Relaxed structures: Fm-3m TiN(100) on Fm-3m Cs2GeF6(110)

6 cells of TiN(100) on 1 of Cs2GeF6(110), with [011] along [1-10]; the film is strained by +4.4% and −1.6% in the plane and −0.4% along its normal. The learned potential PET-MAD placed the film on the substrate, for up to three pairs of terminations. DFT then relaxed up to 6 Å on each side of the interface, with the rest of the substrate held and the rest of the film rigid, and the same atoms of each slab alone.

The interface (12 Cs, 36 F, 6 Ge, 36 N and 36 Ti atoms), relaxed in r2SCAN+rVV10:
126
Lattice="6.248 0 0 0 8.8361 0 0 0 44.8" pbc="T T F"
F 1.801 4.42 7.006
F 4.445 4.424 7.007
Cs 0.003 2.293 8.23
Ge 3.123 4.421 8.212
Cs 0.002 6.547 8.24
F 3.124 2.612 8.259
F 3.121 6.228 8.263
F 1.851 4.418 9.527
F 4.396 4.419 9.529
F 1.265 0 10.066
F 4.981 0.001 10.064
F 6.247 1.806 11.349
F 6.247 7.032 11.344
Ge 0.001 0.002 11.357
Cs 3.125 2.222 11.356
Cs 3.126 6.615 11.359
F 1.282 0 12.634
F 4.966 0 12.634
F 1.842 4.418 13.194
F 4.406 4.418 13.194
Cs 0 2.209 14.476
F 3.124 2.605 14.476
Ge 3.124 4.418 14.476
F 3.124 6.231 14.476
Cs 0 6.627 14.476
F 1.842 4.418 15.758
F 4.406 4.418 15.758
F 1.282 0 16.318
F 4.966 0 16.318
Ge 0 0 17.6
F 0 1.813 17.6
Cs 3.124 2.209 17.6
Cs 3.124 6.627 17.6
F 0 7.023 17.6
F 1.282 0 18.882
F 4.966 0 18.882
F 1.842 4.418 19.442
F 4.406 4.418 19.442
Cs 0 2.206 20.725
F 3.124 2.616 20.728
Ge 3.124 4.42 20.718
F 3.124 6.224 20.724
Cs 0 6.635 20.73
F 1.85 4.422 22.005
F 4.398 4.422 22.004
F 1.286 0.003 22.572
F 4.968 0.003 22.572
F 0.003 1.801 23.837
Ge 0.003 0.01 23.85
Cs 3.127 2.22 23.885
Cs 3.127 6.633 23.887
F 0.003 7.056 23.854
F 1.349 0.017 25.083
F 4.904 0.017 25.083
N 3.126 1.516 27.198
N 0.002 4.446 27.22
N 3.126 4.446 27.17
N 3.126 7.375 27.2
Ti 1.55 0.028 27.315
Ti 4.703 0.027 27.315
N 0.002 1.52 27.253
N 0.002 7.371 27.256
Ti 1.547 2.98 27.393
Ti 4.706 2.979 27.393
Ti 1.547 5.912 27.394
Ti 4.706 5.912 27.394
N 1.567 0.028 29.33
N 4.686 0.028 29.33
N 1.565 2.969 29.345
N 4.688 2.969 29.345
N 1.565 5.923 29.346
N 4.688 5.923 29.346
Ti 0.002 1.483 29.375
Ti 3.126 1.484 29.356
Ti 0.002 4.446 29.392
Ti 3.126 4.446 29.376
Ti 0.002 7.409 29.375
Ti 3.126 7.408 29.356
Ti 1.571 0.028 31.424
Ti 4.683 0.028 31.424
Ti 1.571 2.977 31.432
Ti 4.682 2.977 31.432
Ti 1.571 5.916 31.432
Ti 4.682 5.916 31.432
N 0.003 1.502 31.473
N 3.127 1.501 31.468
N 0.003 4.446 31.478
N 3.127 4.446 31.473
N 0.003 7.391 31.474
N 3.127 7.392 31.469
N 1.567 0.028 33.538
N 4.691 0.028 33.538
N 1.567 2.974 33.538
N 4.691 2.974 33.538
N 1.567 5.919 33.538
N 4.691 5.919 33.538
Ti 0.001 1.502 33.563
Ti 3.126 1.502 33.563
Ti 0.001 4.447 33.563
Ti 3.126 4.447 33.563
Ti 0.001 7.393 33.563
Ti 3.126 7.393 33.563
Ti 1.565 0.028 35.636
Ti 4.689 0.028 35.636
Ti 1.565 2.973 35.636
Ti 4.689 2.973 35.636
Ti 1.565 5.918 35.636
Ti 4.689 5.918 35.636
N 0.005 1.501 35.655
N 3.129 1.501 35.655
N 0.005 4.446 35.655
N 3.129 4.446 35.655
N 0.005 7.391 35.655
N 3.129 7.391 35.655
Ti 0.005 1.5 37.621
Ti 3.129 1.5 37.621
Ti 0.005 4.445 37.621
Ti 3.129 4.445 37.621
Ti 0.005 7.391 37.621
Ti 3.129 7.391 37.621
N 1.569 0.029 37.787
N 4.693 0.029 37.787
N 1.569 2.974 37.787
N 4.693 2.974 37.787
N 1.569 5.92 37.787
N 4.693 5.92 37.787

The slab of Fm-3m Cs2GeF6(110) alone (12 Cs, 36 F and 6 Ge atoms), relaxed in r2SCAN+rVV10:
54
Lattice="6.248 0 0 0 8.8361 0 0 0 32" pbc="T T F"
F 1.801 4.42 6.968
F 4.445 4.424 6.969
Cs 0.003 2.293 8.192
F 3.124 2.612 8.221
Ge 3.123 4.421 8.174
F 3.121 6.228 8.225
Cs 0.002 6.547 8.202
F 1.851 4.418 9.489
F 4.396 4.419 9.491
F 1.265 0 10.028
F 4.981 0.001 10.026
Ge 0.001 0.002 11.319
F 6.247 1.806 11.311
Cs 3.125 2.222 11.318
Cs 3.126 6.615 11.321
F 6.247 7.032 11.306
F 1.282 0 12.596
F 4.966 0 12.596
F 1.842 4.418 13.156
F 4.406 4.418 13.156
Cs 0 2.209 14.438
F 3.124 2.605 14.438
Ge 3.124 4.418 14.438
F 3.124 6.231 14.438
Cs 0 6.627 14.438
F 1.842 4.418 15.72
F 4.406 4.418 15.72
F 1.282 0 16.28
F 4.966 0 16.28
Ge 0 0 17.562
F 0 1.813 17.562
Cs 3.124 2.209 17.562
Cs 3.124 6.627 17.562
F 0 7.023 17.562
F 1.282 0 18.844
F 4.966 0 18.844
F 1.842 4.418 19.404
F 4.406 4.418 19.404
Cs 0.005 2.198 20.684
F 3.124 2.611 20.687
Ge 3.125 4.416 20.683
F 3.125 6.22 20.697
Cs 0.001 6.636 20.685
F 1.86 4.412 21.976
F 4.391 4.41 21.975
F 1.278 0.002 22.508
F 4.982 8.835 22.511
F 0.005 1.807 23.78
Cs 3.131 2.119 23.803
Cs 3.134 6.71 23.81
F 0.012 7.026 23.77
Ge 0.009 8.835 23.827
F 1.334 8.834 25.028
F 4.936 8.829 25.032

The strained slab of Fm-3m TiN(100) alone (36 N and 36 Ti atoms), relaxed in r2SCAN+rVV10:
72
Lattice="6.248 0 0 0 8.8361 0 0 0 24" pbc="T T F"
N 0.003 1.505 6.718
N 3.127 1.505 6.718
N 0.003 4.45 6.718
N 3.127 4.45 6.718
N 0.003 7.396 6.718
N 3.127 7.396 6.718
Ti 1.564 0.032 6.876
Ti 4.688 0.032 6.876
Ti 1.565 2.978 6.876
Ti 4.689 2.978 6.876
Ti 1.564 5.923 6.876
Ti 4.688 5.923 6.876
N 1.565 0.033 8.84
N 4.689 0.032 8.84
N 1.565 2.978 8.84
N 4.689 2.978 8.84
N 1.565 5.923 8.84
N 4.689 5.923 8.84
Ti 0.003 1.505 8.878
Ti 3.127 1.505 8.878
Ti 0.003 4.451 8.878
Ti 3.127 4.451 8.878
Ti 0.002 7.396 8.878
Ti 3.127 7.396 8.878
Ti 1.565 0.033 10.929
Ti 4.689 0.033 10.929
Ti 1.565 2.978 10.929
Ti 4.689 2.978 10.929
Ti 1.565 5.923 10.929
Ti 4.689 5.923 10.929
N 0.003 1.505 10.976
N 3.127 1.505 10.976
N 0.003 4.451 10.976
N 3.127 4.451 10.976
N 0.003 7.396 10.976
N 3.127 7.396 10.976
N 1.567 0.033 13.039
N 4.691 0.033 13.039
N 1.567 2.978 13.039
N 4.691 2.978 13.039
N 1.567 5.923 13.039
N 4.691 5.923 13.039
Ti 0.001 1.506 13.064
Ti 3.125 1.506 13.064
Ti 0.001 4.451 13.064
Ti 3.125 4.451 13.064
Ti 0.001 7.397 13.064
Ti 3.125 7.397 13.064
Ti 1.565 0.032 15.137
Ti 4.689 0.032 15.137
Ti 1.565 2.977 15.137
Ti 4.689 2.977 15.137
Ti 1.565 5.923 15.137
Ti 4.689 5.923 15.137
N 0.005 1.505 15.156
N 3.129 1.505 15.156
N 0.005 4.45 15.156
N 3.129 4.45 15.156
N 0.005 7.396 15.156
N 3.129 7.396 15.156
Ti 0.005 1.504 17.123
Ti 3.129 1.504 17.123
Ti 0.005 4.449 17.123
Ti 3.129 4.449 17.123
Ti 0.005 7.395 17.123
Ti 3.129 7.395 17.123
N 1.569 0.033 17.288
N 4.693 0.033 17.288
N 1.569 2.978 17.288
N 4.693 2.978 17.288
N 1.569 5.924 17.288
N 4.693 5.924 17.288
